Relaxed structures from a DFT study of MoI2 adsorbed on Mo(110)

They can include metastable forms and reference structures, such as a clean host or a free molecule. Learned potentials proposed many of the starting structures, and made any amorphous part.

A slab (I2Mo65), relaxed in rev-vdW-DF2 with the first 32 atoms held:
67
Lattice="10.9074 0 0 -3.6358 10.2836 0 0 0 22.5" pbc="T T F"
Mo 0 0 6
Mo 2.727 0 6
Mo 5.454 0 6
Mo 8.181 0 6
Mo -0.909 2.571 6
Mo 1.818 2.571 6
Mo 4.545 2.571 6
Mo 7.272 2.571 6
Mo -1.818 5.142 6
Mo 0.909 5.142 6
Mo 3.636 5.142 6
Mo 6.363 5.142 6
Mo -2.727 7.713 6
Mo 0 7.713 6
Mo 2.727 7.713 6
Mo 5.454 7.713 6
Mo 0.909 1.285 8.226
Mo 3.636 1.285 8.226
Mo 6.363 1.285 8.226
Mo 9.089 1.285 8.226
Mo 0 3.856 8.226
Mo 2.727 3.856 8.226
Mo 5.454 3.856 8.226
Mo 8.181 3.856 8.226
Mo -0.909 6.427 8.226
Mo 1.818 6.427 8.226
Mo 4.545 6.427 8.226
Mo 7.272 6.427 8.226
Mo -1.818 8.998 8.226
Mo 0.909 8.998 8.226
Mo 3.636 8.998 8.226
Mo 6.363 8.998 8.226
Mo 1.796 2.569 10.446
Mo -2.701 7.74 10.429
Mo -0.002 0.007 10.459
Mo 2.733 0.006 10.471
Mo -0.911 2.577 10.466
Mo 4.524 2.561 10.453
Mo 7.247 2.558 10.454
Mo 0.905 5.141 10.479
Mo 3.64 5.132 10.471
Mo 6.359 5.123 10.463
Mo -1.823 5.157 10.469
Mo 0.012 7.721 10.451
Mo 2.733 7.702 10.466
Mo 5.465 7.723 10.456
Mo 1.823 10.277 10.466
Mo 4.547 10.28 10.459
Mo 0.909 1.28 12.607
Mo 3.642 1.274 12.578
Mo 6.369 1.252 12.609
Mo 9.098 1.253 12.597
Mo 0.042 3.808 12.647
Mo 2.709 3.876 12.634
Mo -0.918 6.446 12.645
Mo 1.795 6.463 12.601
Mo 7.257 6.5 12.619
Mo -1.832 8.994 12.58
Mo 0.914 9.002 12.607
Mo 3.642 8.976 12.611
Mo 6.349 9.036 12.624
Mo 5.504 3.806 12.688
Mo 8.175 3.809 12.681
Mo 4.537 6.457 12.658
Mo 6.8 5.034 14.498
I -1.278 4.84 15.046
I 4.04 4.839 15.05

A slab (I2Mo65), relaxed in rev-vdW-DF2 with the first 32 atoms held:
67
Lattice="10.9074 0 0 -3.6358 10.2836 0 0 0 22.5" pbc="T T F"
Mo 0 0 6
Mo 2.727 0 6
Mo 5.454 0 6
Mo 8.181 0 6
Mo -0.909 2.571 6
Mo 1.818 2.571 6
Mo 4.545 2.571 6
Mo 7.272 2.571 6
Mo -1.818 5.142 6
Mo 0.909 5.142 6
Mo 3.636 5.142 6
Mo 6.363 5.142 6
Mo -2.727 7.713 6
Mo 0 7.713 6
Mo 2.727 7.713 6
Mo 5.454 7.713 6
Mo 0.909 1.285 8.226
Mo 3.636 1.285 8.226
Mo 6.363 1.285 8.226
Mo 9.089 1.285 8.226
Mo 0 3.856 8.226
Mo 2.727 3.856 8.226
Mo 5.454 3.856 8.226
Mo 8.181 3.856 8.226
Mo -0.909 6.427 8.226
Mo 1.818 6.427 8.226
Mo 4.545 6.427 8.226
Mo 7.272 6.427 8.226
Mo -1.818 8.998 8.226
Mo 0.909 8.998 8.226
Mo 3.636 8.998 8.226
Mo 6.363 8.998 8.226
Mo 1.821 2.571 10.438
Mo 3.643 5.177 10.438
Mo 2.734 7.729 10.441
Mo 8.174 7.696 10.437
Mo 7.26 10.25 10.435
Mo 5.446 0.005 10.474
Mo 8.174 0.002 10.462
Mo 4.55 2.592 10.456
Mo 7.274 2.571 10.463
Mo 9.996 2.551 10.456
Mo -1.807 5.133 10.476
Mo 0.913 5.148 10.479
Mo 6.37 5.139 10.464
Mo 0.002 7.713 10.484
Mo 5.454 7.712 10.466
Mo -0.918 10.277 10.473
Mo 0.873 1.301 12.61
Mo 6.384 1.287 12.613
Mo 9.056 1.3 12.62
Mo 2.759 3.841 12.619
Mo 5.485 3.844 12.614
Mo 8.18 3.851 12.609
Mo 4.524 6.409 12.578
Mo 7.26 6.419 12.606
Mo -1.002 6.47 12.626
Mo 0.993 8.967 12.631
Mo 3.646 9.007 12.606
Mo 6.382 9.013 12.572
Mo 3.674 1.274 12.718
Mo -0.001 3.853 12.721
Mo 1.83 6.429 12.661
Mo -1.824 8.991 12.655
Mo 1.93 2.466 14.391
I 0.292 5.64 14.974
I -0.343 9.826 15.009

A slab (I2Mo65), relaxed in rev-vdW-DF2 with the first 32 atoms held:
67
Lattice="10.9074 0 0 -3.6358 10.2836 0 0 0 22.5" pbc="T T F"
Mo 0 0 6
Mo 2.727 0 6
Mo 5.454 0 6
Mo 8.181 0 6
Mo -0.909 2.571 6
Mo 1.818 2.571 6
Mo 4.545 2.571 6
Mo 7.272 2.571 6
Mo -1.818 5.142 6
Mo 0.909 5.142 6
Mo 3.636 5.142 6
Mo 6.363 5.142 6
Mo -2.727 7.713 6
Mo 0 7.713 6
Mo 2.727 7.713 6
Mo 5.454 7.713 6
Mo 0.909 1.285 8.226
Mo 3.636 1.285 8.226
Mo 6.363 1.285 8.226
Mo 9.089 1.285 8.226
Mo 0 3.856 8.226
Mo 2.727 3.856 8.226
Mo 5.454 3.856 8.226
Mo 8.181 3.856 8.226
Mo -0.909 6.427 8.226
Mo 1.818 6.427 8.226
Mo 4.545 6.427 8.226
Mo 7.272 6.427 8.226
Mo -1.818 8.998 8.226
Mo 0.909 8.998 8.226
Mo 3.636 8.998 8.226
Mo 6.363 8.998 8.226
Mo 5.47 0.013 10.445
Mo 8.199 0.026 10.434
Mo 1.808 2.558 10.444
Mo 0.887 5.11 10.429
Mo 9.081 5.128 10.444
Mo 2.732 7.72 10.436
Mo 5.46 7.733 10.445
Mo 4.537 2.577 10.477
Mo 7.265 2.58 10.46
Mo 9.998 2.57 10.465
Mo 3.629 5.138 10.482
Mo 6.352 5.149 10.483
Mo -2.719 7.707 10.478
Mo -0.001 7.705 10.482
Mo -3.626 10.281 10.459
Mo -0.899 10.275 10.483
Mo 0.911 1.286 12.606
Mo 3.644 1.271 12.602
Mo 6.334 1.304 12.621
Mo 9.077 1.268 12.562
Mo 0.016 3.88 12.581
Mo 2.702 3.853 12.645
Mo 8.18 3.858 12.606
Mo -0.904 6.402 12.645
Mo 1.808 6.413 12.591
Mo 7.255 6.43 12.602
Mo 3.636 8.998 12.626
Mo 6.39 8.977 12.621
Mo 5.541 3.796 12.66
Mo 4.573 6.442 12.728
Mo 0.914 9.03 12.728
Mo -1.904 9.06 12.659
Mo 2.728 7.716 14.393
I 4.199 4.678 14.985
I -0.624 8.089 14.984

A slab (I2Mo65), relaxed in rev-vdW-DF2 with the first 32 atoms held:
67
Lattice="10.9074 0 0 -3.6358 10.2836 0 0 0 22.5" pbc="T T F"
Mo 0 0 6
Mo 2.727 0 6
Mo 5.454 0 6
Mo 8.181 0 6
Mo -0.909 2.571 6
Mo 1.818 2.571 6
Mo 4.545 2.571 6
Mo 7.272 2.571 6
Mo -1.818 5.142 6
Mo 0.909 5.142 6
Mo 3.636 5.142 6
Mo 6.363 5.142 6
Mo -2.727 7.713 6
Mo 0 7.713 6
Mo 2.727 7.713 6
Mo 5.454 7.713 6
Mo 0.909 1.285 8.226
Mo 3.636 1.285 8.226
Mo 6.363 1.285 8.226
Mo 9.089 1.285 8.226
Mo 0 3.856 8.226
Mo 2.727 3.856 8.226
Mo 5.454 3.856 8.226
Mo 8.181 3.856 8.226
Mo -0.909 6.427 8.226
Mo 1.818 6.427 8.226
Mo 4.545 6.427 8.226
Mo 7.272 6.427 8.226
Mo -1.818 8.998 8.226
Mo 0.909 8.998 8.226
Mo 3.636 8.998 8.226
Mo 6.363 8.998 8.226
Mo 5.439 0.011 10.428
Mo 1.822 2.568 10.448
Mo 7.302 2.596 10.448
Mo 9.075 5.152 10.438
Mo -0.013 7.676 10.448
Mo 0.003 0 10.452
Mo 8.178 0.009 10.477
Mo -0.908 2.579 10.479
Mo 4.562 2.574 10.466
Mo 0.902 5.138 10.479
Mo 3.637 5.139 10.452
Mo 6.364 5.148 10.462
Mo 2.717 7.712 10.477
Mo 5.446 7.718 10.458
Mo 8.175 7.709 10.462
Mo -0.906 10.267 10.466
Mo 0.914 1.295 12.624
Mo 6.374 1.322 12.647
Mo 0.02 3.842 12.578
Mo 2.72 3.849 12.624
Mo 5.379 3.895 12.61
Mo 8.127 3.889 12.605
Mo 7.274 6.426 12.612
Mo -0.957 6.467 12.605
Mo 4.537 6.456 12.616
Mo 0.879 8.975 12.647
Mo 3.636 8.998 12.641
Mo 6.333 8.996 12.616
Mo -1.879 9.056 12.61
Mo 9.194 1.227 12.656
Mo 3.593 1.316 12.695
Mo 1.908 6.349 12.656
Mo 5.134 0.226 14.406
I 7.947 2.272 14.949
I 0.507 7.176 14.949
